Relaxed surfaces of Pb2GaNbO6 (R3)

Miller indices refer to the conventional cell with roughly a = 5.6 Å, c = 13.8 Å. A slab's termination, or an adsorbate's site, needn't be the most stable one. Unless it was free, the lattice is the bulk crystal's, which may come from another functional.

A (01-12) slab (3 Ga, 3 Nb, 18 O and 6 Pb atoms), relaxed in r2SCAN with the first 10 atoms held:
30
Lattice="5.626 0 0 0 5.6483 0 0 0 24.8054" pbc="T T F"
O 5.539 0 11.38
O 2.884 2.843 11.376
Pb 2.813 0.27 11.52
Pb 0 3.145 11.556
O 1.394 1.5 13.286
O 1.414 4.326 13.261
Nb 0 0.153 13.423
O 4.161 1.429 13.387
Ga 2.813 2.986 13.429
O 4.299 4.239 13.385
Pb 2.602 0.38 7.473
O 2.478 2.786 7.497
Pb 0.122 3.315 7.485
O 0.357 5.58 7.525
O 4.442 1.736 9.308
O 3.981 4.536 9.282
Ga 0.016 0.209 9.384
Nb 2.875 2.976 9.386
O 1.753 1.115 9.523
O 1.116 3.93 9.53
O 2.748 2.922 15.413
Pb 5.56 3.106 15.378
O 0.085 5.644 15.411
Pb 2.826 0.179 15.643
Ga 0.001 0.153 17.292
O 4.203 1.5 17.35
Nb 2.774 2.952 17.279
O 1.445 1.495 17.439
O 4.219 4.319 17.357
O 1.43 4.325 17.474
